Relaxed structures from a DFT study of a regular Al-O bond near the interface of amorphous Al2O3 on amorphous InGaZnO4

They can include metastable forms and reference structures, such as a clean host or a free molecule. Learned potentials proposed many of the starting structures, and made any amorphous part.

A reaction's end (Al52FGa20HIn20O158Zn20), relaxed in r2SCAN:
272
Lattice="11 0 0 0 11 0 0 0 25.6374" pbc="T T T"
O 7.572 9.48 0.222
O 0.281 9.918 0.235
Ga 8.299 3.76 0.313
In 2.569 3.955 0.492
Zn 6.95 0.253 0.68
Zn 3.552 0.546 0.684
O 5.71 7.19 0.666
In 9.412 9.092 1.046
Ga 5.691 5.303 1.076
O 8.968 5.337 1.096
In 3.581 7.517 1.072
O 1.394 7.722 1.132
O 5.845 3.231 1.175
In 10.949 6.148 1.173
O 3.837 5.391 1.313
O 3.085 2.21 1.64
O 9.088 2.671 1.603
Zn 10.992 2.898 1.637
O 3.348 9.813 1.589
O 0.41 0.975 1.735
Zn 1.47 9.647 1.834
O 0.933 4.478 2.18
O 5.825 0.287 2.35
O 8.793 10.612 2.443
O 9.647 7.552 2.534
Ga 5.802 2.12 2.572
O 6.395 5.555 2.862
Zn 8.448 5.826 2.955
Ga 10.367 0.305 3.076
O 4.296 7.7 3.085
Ga 2.847 2.03 3.435
Zn 8.859 2.887 3.503
O 0.404 9.736 3.488
In 4.277 9.881 3.483
O 1.05 6.722 3.709
O 7.169 2.094 3.814
O 4.599 2.686 3.889
Zn 4.992 4.696 3.969
Ga 1.341 4.879 3.972
Ga 10.735 7.992 3.971
In 7.376 10.922 4.116
O 2.913 0.364 4.152
O 9.366 4.559 4.252
Zn 2.872 7.125 4.267
In 6.031 7.322 4.285
O 1.635 3.013 4.356
O 10.113 1.477 4.47
O 6.028 9.387 4.456
O 3.211 5.195 4.559
O 7.934 6.902 4.976
Zn 1.606 10.195 5.026
O 2.96 8.838 5.125
O 8.785 10.058 5.431
Ga 5.725 2.429 5.5
O 6.181 4.237 5.522
Zn 0.133 2.965 5.652
O 10.663 8.143 5.772
O 6.598 0.898 5.931
O 0.863 4.916 5.903
In 8.278 5 5.949
O 5.063 6.822 6.121
In 9.778 0.544 6.449
In 2.815 4.062 6.38
O 4.158 2.34 6.586
In 8.661 8.252 6.572
Zn 0.29 6.546 6.727
O 0.834 10.761 6.717
In 3.889 8.3 6.927
O 9.743 2.628 7.015
Zn 2.756 0.938 7.08
O 1.517 2.532 7.156
O 4.146 10.405 7.291
Zn 5.656 5.395 7.376
O 9.399 6.319 7.357
O 1.748 7.681 7.607
In 6.354 10.841 7.666
O 7.438 4.437 7.784
O 7.018 8.82 7.758
Ga 0.83 9.302 7.879
O 4.008 4.513 8.039
O 8.452 0.401 8.094
In 8.101 2.553 8.476
Ga 4.415 2.715 8.566
O 10.14 9.067 8.619
O 6.085 1.893 8.652
In 0.288 3.066 8.769
Zn 8.525 5.562 8.998
O 4.188 8.331 9.035
O 3.324 1.176 9.102
Ga 3.876 10.233 9.2
O 5.951 6.112 9.27
O 1.959 9.778 9.33
O 10.96 1.169 9.581
O 9.478 3.869 9.583
Zn 2.264 7.582 9.571
In 6.297 8.171 9.631
O 5.697 10.411 9.79
In 9.384 10.924 9.946
O 1.699 3.918 10.022
Zn 1.659 0.523 10.115
O 8.333 7.148 10.147
Ga 10.027 7.924 10.136
Ga 4.719 5.27 10.336
O 4.53 3.41 10.394
O 0.509 6.916 10.392
O 8.126 1.53 10.491
Zn 6.155 1.281 10.583
O 3.225 6.388 10.751
Ga 2.87 3.01 11.214
O 9.816 9.396 11.297
In 9.3 2.966 11.566
In 1.201 5.321 11.648
O 2.182 1.39 11.714
O 3.341 9.332 11.819
Zn 7.559 6.413 11.881
Ga 4.222 7.497 11.943
O 5.884 8.43 11.874
O 5.475 5.873 12.023
O 5.209 1.224 12.248
O 0.096 3.545 12.272
O 8.555 4.909 12.406
Zn 4.885 10.339 12.434
F 7.452 2.817 12.626
O 2.851 4.228 12.576
O 10.011 1.105 12.787
Ga 0.862 1.266 12.986
Ga 9.8 8.953 13.101
O 8.269 7.843 13.175
H 7.554 0.482 13.322
Ga 2.243 9.07 13.315
Zn 4.373 4.926 13.439
O 0.52 8.213 13.417
O 3.286 7.315 13.489
Ga 5.867 2.084 13.719
O 0.457 5.557 13.659
Ga 6.612 8.354 13.743
Al 7.793 4.287 13.867
O 1.465 10.726 13.861
O 7.424 0.99 14.132
Al 0.009 3.907 14.079
O 5.969 3.886 14.119
O 5.973 10.006 14.073
O 0.903 2.402 14.396
O 9.515 9.923 14.604
Al 0.572 6.934 14.67
O 9.284 3.516 14.751
In 9.442 1.03 14.903
O 7.51 5.654 14.999
O 3.035 9.195 15.094
O 5.7 7.543 15.223
Al 3.64 7.487 15.313
O 5.292 1.465 15.424
O 4.118 5.655 15.351
Al 1.899 10.441 15.603
Al 6.317 10.96 15.564
O 1.957 6.733 15.696
O 10.182 7.238 15.691
Al 5.845 5.645 15.8
O 3.034 3.377 15.853
O 0.565 4.22 16.031
Al 1.39 2.49 16.12
Al 2.441 5.033 16.067
Al 8.595 6.516 16.134
Al 9.793 8.998 16.108
O 2.232 0.967 16.331
O 7.925 0.13 16.395
O 8.154 8.27 16.358
O 0.444 9.696 16.39
Al 4.564 2.738 16.465
O 10.54 1.835 16.573
Al 9.771 3.512 16.685
O 5.544 9.786 16.746
O 5.723 4.091 16.813
Al 6.482 8.242 16.909
O 8.896 5.072 17.155
O 8.048 2.729 17.262
O 6.693 6.388 17.331
O 3.952 7.675 17.277
Al 7.267 4.248 17.64
O 2.478 5.214 17.837
Al 4.217 9.337 17.819
O 2.733 10.156 17.753
Al 7.883 1.084 17.852
O 4.256 1.938 17.987
O 1.527 2.582 18.078
Al 0.991 9.585 18.091
Al 2.613 1.028 18.178
Al 2.729 6.88 18.321
O 10.293 3.502 18.518
O 1.353 7.932 18.543
O 10.175 9.095 18.566
O 6.442 0.521 18.702
Al 10.865 1.782 18.672
Al 1.142 4.298 18.663
O 6.702 8.488 18.705
O 0.858 0.206 18.85
O 9.307 0.826 18.854
O 0.099 5.731 18.902
Al 7.183 6.78 19.116
Al 9.44 5.026 19.223
O 7.463 4.714 19.334
O 8.925 6.817 19.275
Al 10.682 7.428 19.26
Al 5.083 1.499 19.518
O 4.544 9.342 19.637
Al 9.474 10.285 19.686
Al 6.362 9.956 19.805
O 3.303 0.876 19.941
O 3.452 6.732 19.934
O 5.941 6.375 20.33
O 1.879 4.241 20.352
O 0.444 1.919 20.471
O 5.972 2.794 20.477
O 7.979 10.135 20.522
Al 0.971 0.201 20.736
Al 4.839 7.757 20.726
Al 6.147 4.617 20.789
O 5.548 0.339 20.924
O 2.042 9.74 20.857
O 9.751 4.712 20.956
O 0.08 7.471 20.997
Al 3.738 10.439 20.971
Al 2.945 5.479 21.06
O 10.439 10.369 21.11
Al 1.304 3 21.491
O 6.189 8.755 21.477
O 4.372 4.579 21.644
Al 6.589 1.649 21.833
Al 0.043 5.782 21.814
Al 1.64 8.167 21.772
O 3.61 8.242 21.998
O 1.815 6.287 22.151
Al 7.577 9.599 22.153
O 8.255 2.338 22.26
O 7.178 4.856 22.305
Al 8.856 4.187 22.399
O 2.693 2.458 22.516
O 1 0.465 22.554
O 0.441 3.987 22.641
O 3.852 10.913 22.785
Al 4.143 3.374 22.925
Al 10.602 10.24 22.89
O 6.989 0.096 23.026
O 9.052 9.075 23.009
O 5.606 2.395 23.141
O 9.786 5.937 23.106
Al 2.469 0.856 23.322
O 0.754 8.847 23.28
O 5.018 6.438 23.618
Al 4.145 7.913 23.627
Al 6.573 5.761 23.713
Al 9.278 7.46 23.774
Al 5.344 10.828 23.752
Al 8.697 1.719 23.879
O 9.994 0.534 24.201
O 9.309 3.543 24.207
O 7.577 7.163 24.198
Al 0.093 3.952 24.333
O 5.36 9.121 24.256
O 4.061 3.486 24.692
O 2.83 8.052 24.763
O 2.147 0.547 24.983
Al 5.711 2.646 25.028
Al 1.046 8.393 25.015
O 6.696 4.61 25.1
O 5.197 0.812 25.239
O 7.5 1.955 25.189
O 0.993 5.164 25.216
O 10.266 7.665 25.239
Al 6.558 8.221 25.205
O 0.584 2.59 25.342
Al 0.441 0.755 25.505

A reaction's end (Al52FGa20HIn20O158Zn20), relaxed in r2SCAN:
272
Lattice="11 0 0 0 11 0 0 0 25.6374" pbc="T T T"
O 7.575 9.483 0.207
O 0.279 9.916 0.236
Ga 8.296 3.756 0.313
In 2.565 3.94 0.492
Zn 6.961 0.253 0.698
Zn 3.556 0.533 0.68
O 5.706 7.185 0.662
In 9.408 9.089 1.044
Ga 5.683 5.295 1.075
O 8.964 5.33 1.099
In 3.571 7.509 1.074
O 1.385 7.72 1.132
O 5.839 3.222 1.173
In 10.944 6.145 1.179
O 3.83 5.382 1.303
O 3.067 2.194 1.638
O 9.071 2.663 1.609
Zn 10.973 2.887 1.641
O 3.33 9.804 1.586
O 0.39 0.965 1.739
Zn 1.454 9.641 1.85
O 0.917 4.461 2.177
O 5.798 0.277 2.34
O 8.761 10.609 2.437
O 9.615 7.548 2.529
Ga 5.774 2.107 2.57
O 6.373 5.541 2.864
Zn 8.428 5.814 2.957
Ga 10.335 0.301 3.078
O 4.265 7.684 3.085
Ga 2.812 2.012 3.433
Zn 8.819 2.875 3.507
O 0.362 9.724 3.489
In 4.24 9.866 3.488
O 1.004 6.707 3.69
O 7.136 2.072 3.821
O 4.564 2.666 3.881
Zn 4.956 4.678 3.971
Ga 1.297 4.864 3.97
Ga 10.695 7.979 3.976
O 2.858 0.341 4.139
In 7.34 10.905 4.127
O 9.334 4.546 4.254
Zn 2.83 7.108 4.252
In 6.005 7.3 4.28
O 1.605 2.995 4.367
O 5.999 9.363 4.437
O 10.074 1.469 4.473
O 3.167 5.18 4.544
O 7.906 6.881 4.99
Zn 1.551 10.185 5.04
O 2.906 8.823 5.112
O 8.751 10.048 5.447
Ga 5.68 2.397 5.502
O 6.132 4.207 5.519
Zn 0.074 2.952 5.657
O 10.615 8.112 5.776
O 6.533 0.857 5.937
O 0.809 4.9 5.89
In 8.26 4.974 5.965
O 5.026 6.81 6.104
In 2.753 4.019 6.348
In 9.695 0.562 6.465
O 4.083 2.284 6.553
In 8.62 8.232 6.583
Zn 0.233 6.515 6.748
O 0.767 10.737 6.735
In 3.835 8.276 6.907
O 9.67 2.635 7.022
Zn 2.675 0.891 7.08
O 1.447 2.508 7.165
Zn 5.605 5.357 7.345
O 4.102 10.373 7.307
O 9.352 6.306 7.405
O 1.688 7.656 7.604
In 6.286 10.856 7.723
O 7.397 4.423 7.765
O 7.002 8.844 7.783
Ga 0.769 9.267 7.893
O 3.955 4.471 7.989
O 8.383 0.439 8.128
Ga 4.314 2.669 8.512
O 5.999 1.854 8.639
In 8.023 2.582 8.588
O 10.068 9.039 8.635
In 0.207 3.046 8.769
O 4.104 8.281 9.002
O 3.234 1.138 9.077
Zn 8.45 5.489 9.052
O 5.882 6.123 9.219
Ga 3.794 10.186 9.215
O 1.881 9.76 9.347
O 9.45 3.806 9.649
Zn 2.257 7.519 9.559
In 6.227 8.141 9.595
O 10.845 1.187 9.697
O 5.595 10.305 9.866
In 9.298 10.849 9.936
O 1.613 3.9 10.028
Zn 1.569 0.515 10.104
Ga 9.973 7.873 10.146
O 8.293 7.058 10.238
O 4.402 3.361 10.348
Ga 4.768 5.21 10.352
O 0.487 6.912 10.373
F 6.871 3.757 10.478
O 8.06 1.41 10.625
Zn 6.074 1.819 10.642
O 3.239 6.351 10.764
Ga 2.784 3.004 11.2
O 9.755 9.342 11.309
In 1.204 5.341 11.612
O 2.164 1.369 11.694
In 9.345 2.659 11.655
H 7.45 4.263 11.749
O 3.438 9.319 11.772
O 5.472 5.882 12.022
Zn 7.492 6.489 12.011
Ga 4.245 7.469 11.964
O 5.951 8.422 11.982
Zn 5.151 10.328 12.017
O 5.25 1.224 12.235
O 10.906 3.72 12.299
O 8.121 4.605 12.409
O 2.82 4.217 12.559
O 10.184 0.991 12.814
Ga 1 1.222 13.089
Ga 9.853 8.978 13.12
O 8.337 7.79 13.283
Ga 2.387 9.133 13.311
Zn 4.367 4.835 13.438
O 0.605 8.308 13.411
O 3.297 7.358 13.509
Ga 5.98 1.958 13.708
O 7.846 2.181 13.743
O 0.614 5.63 13.651
Ga 6.713 8.507 13.807
O 1.629 10.739 13.939
O 5.918 3.788 13.967
Al 0.088 4.01 14.08
Al 7.769 4.028 14.101
O 6.334 10.254 14.066
O 1.014 2.517 14.342
Al 0.703 7.015 14.639
O 9.539 9.931 14.64
In 9.345 1.049 14.81
O 9.454 3.838 14.85
O 7.486 5.577 15.036
O 3.196 9.232 15.12
O 5.775 7.622 15.242
O 4.167 5.695 15.33
Al 3.695 7.511 15.324
O 5.363 1.453 15.41
O 10.261 7.242 15.614
O 2.021 6.787 15.746
Al 2.027 10.427 15.68
Al 6.226 10.928 15.687
O 3.104 3.411 15.835
Al 5.857 5.718 15.841
Al 8.696 6.491 16.02
Al 1.439 2.528 16.087
O 0.694 4.275 16.079
Al 2.483 5.06 16.084
Al 9.883 8.97 16.106
O 7.864 0.318 16.245
O 2.281 1.008 16.323
Al 4.626 2.769 16.422
O 8.232 8.23 16.377
O 0.532 9.659 16.38
O 10.559 1.886 16.479
Al 9.845 3.588 16.673
O 5.778 4.11 16.761
O 5.575 9.751 16.812
Al 6.56 8.221 16.951
O 8.098 2.823 17.241
O 8.953 5.161 17.195
O 3.995 7.659 17.306
O 6.661 6.391 17.387
Al 7.304 4.342 17.625
O 2.77 10.17 17.701
Al 7.92 1.169 17.79
O 4.319 1.958 17.944
O 2.546 5.218 17.859
Al 4.227 9.307 17.852
O 1.563 2.594 18.068
Al 1.025 9.593 18.093
Al 2.662 1.069 18.155
Al 2.76 6.882 18.342
O 10.34 3.524 18.502
O 10.206 9.103 18.539
Al 10.908 1.799 18.642
Al 1.177 4.317 18.644
O 1.402 7.957 18.579
O 6.506 0.546 18.656
O 6.778 8.508 18.729
O 0.898 0.217 18.832
O 9.346 0.824 18.766
O 0.139 5.759 18.888
Al 9.48 5.056 19.22
Al 7.228 6.791 19.162
O 7.491 4.747 19.339
O 8.966 6.843 19.348
Al 10.717 7.447 19.278
Al 5.138 1.523 19.482
O 4.575 9.35 19.64
Al 9.493 10.304 19.654
Al 6.401 9.977 19.8
O 3.358 0.897 19.896
O 3.48 6.744 19.957
O 1.888 4.255 20.352
O 5.97 6.395 20.36
O 0.461 1.925 20.45
O 6.008 2.81 20.462
O 8.011 10.186 20.521
Al 0.989 0.209 20.722
Al 6.171 4.629 20.793
Al 4.863 7.769 20.752
O 5.585 0.358 20.887
O 9.792 4.711 20.948
O 2.083 9.767 20.851
O 0.126 7.484 21.008
Al 3.774 10.479 20.954
Al 2.966 5.482 21.069
O 10.464 10.367 21.08
Al 1.308 3.009 21.483
O 6.218 8.784 21.47
O 4.393 4.575 21.638
Al 6.611 1.663 21.828
Al 0.073 5.79 21.822
Al 1.679 8.182 21.778
O 3.628 8.254 22.012
Al 7.605 9.623 22.147
O 1.843 6.288 22.168
O 8.278 2.343 22.254
O 7.203 4.859 22.306
Al 8.887 4.199 22.394
O 1.01 0.478 22.536
O 2.703 2.46 22.499
O 0.451 3.984 22.648
O 3.879 10.939 22.765
Al 4.153 3.373 22.919
Al 10.62 10.246 22.873
O 6.997 0.106 23.018
O 9.073 9.081 22.995
O 5.621 2.405 23.132
O 9.796 5.945 23.092
Al 2.48 0.86 23.312
O 0.779 8.865 23.278
O 5.033 6.438 23.606
Al 4.15 7.906 23.64
Al 6.587 5.758 23.714
Al 9.283 7.465 23.767
Al 5.359 10.828 23.753
Al 8.71 1.726 23.877
O 10.006 0.536 24.187
O 9.318 3.548 24.209
O 7.585 7.165 24.197
Al 0.102 3.944 24.34
O 5.361 9.121 24.256
O 4.06 3.476 24.686
O 2.829 8.042 24.766
O 2.152 0.539 24.971
Al 5.714 2.642 25.025
Al 1.047 8.395 25.016
O 6.695 4.607 25.1
O 5.201 0.811 25.235
O 7.506 1.954 25.183
O 0.992 5.16 25.222
O 10.27 7.666 25.231
Al 6.559 8.219 25.205
O 0.589 2.582 25.348
Al 0.446 0.747 25.506

A reaction's end (Al52FGa20HIn20O158Zn20), relaxed in r2SCAN:
272
Lattice="11 0 0 0 11 0 0 0 25.6374" pbc="T T T"
O 7.566 9.486 0.24
O 0.263 9.905 0.238
Ga 8.263 3.719 0.264
In 2.556 3.942 0.502
Zn 6.843 0.236 0.631
O 5.673 7.186 0.61
Zn 3.59 0.512 0.691
Ga 5.675 5.301 1.048
O 8.973 5.31 0.965
In 10.951 6.122 1.144
In 3.57 7.532 1.099
O 1.383 7.7 1.127
In 9.398 9.084 1.091
O 5.86 3.232 1.171
O 3.825 5.389 1.344
O 3.058 2.199 1.618
O 9.003 2.652 1.596
Zn 10.914 2.873 1.636
O 3.321 9.767 1.587
O 0.378 0.956 1.719
Zn 1.455 9.629 1.838
O 5.558 0.328 2.13
O 0.872 4.443 2.193
O 9.667 7.484 2.509
Ga 5.73 2.085 2.551
O 8.792 10.47 2.639
O 6.395 5.622 2.815
Zn 8.414 5.784 2.784
Ga 10.374 0.284 3.081
O 4.362 7.765 3.11
Ga 2.838 2.004 3.412
In 4.358 9.954 3.445
Zn 8.752 2.853 3.495
O 0.409 9.699 3.5
O 1.102 6.7 3.711
O 7.054 1.951 3.867
O 4.566 2.697 3.872
Zn 4.946 4.747 3.897
Ga 1.273 4.84 3.99
Ga 10.755 7.928 3.956
O 2.91 0.34 4.14
O 9.231 4.586 4.134
In 6.121 7.471 4.233
Zn 2.926 7.117 4.306
O 9.956 1.491 4.364
O 1.617 2.949 4.359
In 7.698 0.016 4.535
O 6.154 9.589 4.461
O 3.164 5.167 4.552
O 7.982 7.087 4.982
Zn 1.617 10.134 5.011
O 3.03 8.836 5.162
O 6.149 4.268 5.39
Ga 5.771 2.445 5.471
Zn 0.099 2.592 5.602
In 8.207 5.147 5.81
O 10.709 8.079 5.756
O 0.756 4.783 5.877
O 5.133 6.842 6.019
O 8.921 10.214 5.991
O 6.918 1.23 6.33
In 2.749 3.94 6.294
O 4.193 2.244 6.536
Zn 0.265 6.435 6.692
In 8.738 8.252 6.692
O 1.029 10.634 6.801
In 4.036 8.31 6.911
Zn 2.806 0.818 7.057
O 9.829 2.32 7.088
O 1.532 2.411 7.137
Zn 5.561 5.364 7.255
O 9.35 6.294 7.348
O 4.305 10.392 7.354
In 9.988 0.225 7.46
O 7.361 4.462 7.583
O 1.831 7.475 7.567
O 7.035 8.859 7.826
Ga 0.969 9.081 7.83
O 3.962 4.441 7.937
In 6.426 10.892 7.931
In 7.968 2.559 8.111
Ga 4.349 2.661 8.498
O 10.216 8.978 8.469
In 0.268 3.009 8.711
O 8.355 0.493 8.813
O 6.039 1.92 8.789
Zn 8.261 5.594 8.913
O 4.191 8.253 9.011
O 3.29 1.125 9.085
O 5.933 6.136 9.157
Ga 3.871 10.152 9.236
O 9.42 3.861 9.283
O 1.987 9.668 9.335
O 10.904 0.994 9.435
Zn 2.317 7.444 9.52
In 6.304 8.158 9.652
Zn 1.634 0.438 10.042
O 1.626 3.902 9.984
O 5.617 10.296 9.966
Ga 9.993 7.986 10.093
O 8.323 7.103 10.21
Ga 4.843 5.237 10.335
O 4.434 3.4 10.358
F 6.981 4.009 10.383
O 0.482 6.951 10.375
Zn 6.098 2.07 10.738
In 9.385 0.354 10.784
O 3.258 6.325 10.757
Ga 2.789 2.999 11.168
In 8.973 3.588 11.263
O 9.772 9.376 11.338
O 7.975 1.741 11.371
O 2.075 1.383 11.632
In 1.227 5.358 11.585
O 3.433 9.314 11.81
O 5.456 5.895 12.019
Zn 7.474 6.474 12.02
Ga 4.238 7.484 11.96
O 5.945 8.418 11.995
Zn 5.14 10.364 12.032
O 10.832 3.625 12.096
O 5.161 1.284 12.244
O 2.787 4.191 12.554
O 8.268 4.863 12.653
O 10.181 0.78 12.792
H 7.915 1.817 12.789
Ga 0.967 1.19 13.065
Ga 9.845 8.949 13.159
O 8.308 7.828 13.294
Ga 2.357 9.092 13.323
Zn 4.333 4.882 13.426
O 0.587 8.249 13.434
O 3.278 7.302 13.496
O 0.5 5.534 13.631
Ga 5.791 1.985 13.764
O 7.736 2.05 13.808
Ga 6.68 8.506 13.82
Al 10.888 3.913 13.852
O 1.641 10.734 13.931
O 5.905 3.799 13.958
Al 7.732 4.096 14.123
O 6.273 10.26 14.061
O 0.878 2.519 14.312
Al 0.632 6.925 14.632
O 9.533 9.881 14.706
In 9.374 0.976 14.862
O 9.403 3.729 14.862
O 7.439 5.558 15.132
O 3.161 9.19 15.115
O 4.141 5.666 15.34
Al 3.654 7.473 15.321
O 5.745 7.612 15.253
O 5.288 1.445 15.458
O 10.23 7.195 15.649
O 1.976 6.724 15.705
Al 2.013 10.404 15.68
Al 6.187 10.921 15.692
O 3.044 3.382 15.811
Al 5.81 5.716 15.898
Al 1.367 2.506 16.085
Al 2.438 5.027 16.105
Al 8.659 6.474 16.079
O 7.823 0.303 16.247
Al 9.88 8.925 16.185
O 2.235 0.995 16.31
O 0.665 4.233 16.307
O 8.208 8.208 16.414
O 0.535 9.626 16.383
O 10.53 1.84 16.48
Al 4.554 2.769 16.469
Al 9.829 3.555 16.697
O 5.723 4.093 16.796
O 5.543 9.736 16.811
Al 6.534 8.214 16.963
O 8.055 2.789 17.24
O 8.918 5.12 17.216
O 3.952 7.645 17.297
O 6.613 6.388 17.423
Al 7.27 4.302 17.64
O 2.753 10.161 17.694
Al 7.88 1.141 17.801
O 2.569 5.2 17.87
Al 4.204 9.287 17.859
O 4.258 1.945 17.972
O 1.522 2.537 18.097
Al 1.02 9.566 18.095
Al 2.616 1.043 18.165
Al 2.749 6.86 18.359
O 10.278 3.471 18.533
Al 1.125 4.297 18.544
O 10.17 9.066 18.487
O 1.379 7.927 18.573
O 6.458 0.525 18.654
Al 10.877 1.77 18.692
O 6.749 8.501 18.739
O 0.859 0.176 18.845
O 9.314 0.786 18.762
O 0.094 5.732 18.84
Al 9.447 5.026 19.223
Al 7.198 6.782 19.174
O 7.459 4.725 19.347
O 8.936 6.823 19.345
Al 10.692 7.408 19.262
Al 5.091 1.496 19.496
O 4.547 9.326 19.643
Al 9.473 10.263 19.64
Al 6.371 9.963 19.81
O 3.318 0.852 19.908
O 3.46 6.739 19.969
O 1.836 4.248 20.312
O 5.975 2.793 20.442
O 5.947 6.382 20.371
O 0.426 1.883 20.479
O 7.991 10.16 20.509
Al 0.965 0.171 20.733
Al 6.138 4.611 20.788
Al 4.844 7.749 20.774
O 2.04 9.719 20.828
O 5.563 0.342 20.894
O 9.769 4.7 20.95
Al 2.927 5.452 21.043
O 0.104 7.448 20.988
Al 3.727 10.424 20.959
O 10.438 10.323 21.073
Al 1.288 3.005 21.457
O 6.197 8.777 21.475
O 4.356 4.553 21.613
Al 6.588 1.662 21.806
Al 0.056 5.764 21.824
Al 1.652 8.15 21.773
O 3.607 8.274 22.013
Al 7.595 9.609 22.14
O 8.255 2.326 22.219
O 1.829 6.273 22.159
O 7.181 4.846 22.292
Al 8.856 4.172 22.382
O 0.998 0.42 22.544
O 2.672 2.444 22.49
O 0.448 3.978 22.637
O 3.843 10.92 22.746
Al 4.118 3.368 22.907
Al 10.597 10.213 22.873
O 6.998 0.105 23.006
O 9.053 9.06 22.995
O 5.598 2.418 23.1
O 9.789 5.93 23.102
Al 2.458 0.848 23.316
O 0.75 8.824 23.274
O 5.019 6.447 23.542
Al 4.137 7.914 23.639
Al 6.567 5.763 23.688
Al 5.338 10.828 23.699
Al 8.68 1.687 23.841
Al 9.276 7.448 23.777
O 9.983 0.51 24.17
O 9.298 3.516 24.168
O 7.57 7.162 24.191
O 5.361 9.132 24.241
Al 0.081 3.927 24.326
O 4.041 3.495 24.675
O 2.823 8.043 24.768
O 2.149 0.538 24.981
Al 5.695 2.66 24.995
Al 1.036 8.384 25.017
O 5.164 0.835 25.147
O 7.477 1.948 25.145
O 6.656 4.599 25.063
O 1 5.132 25.206
O 10.254 7.665 25.242
Al 6.558 8.232 25.193
O 0.542 2.568 25.343
Al 0.437 0.736 25.497
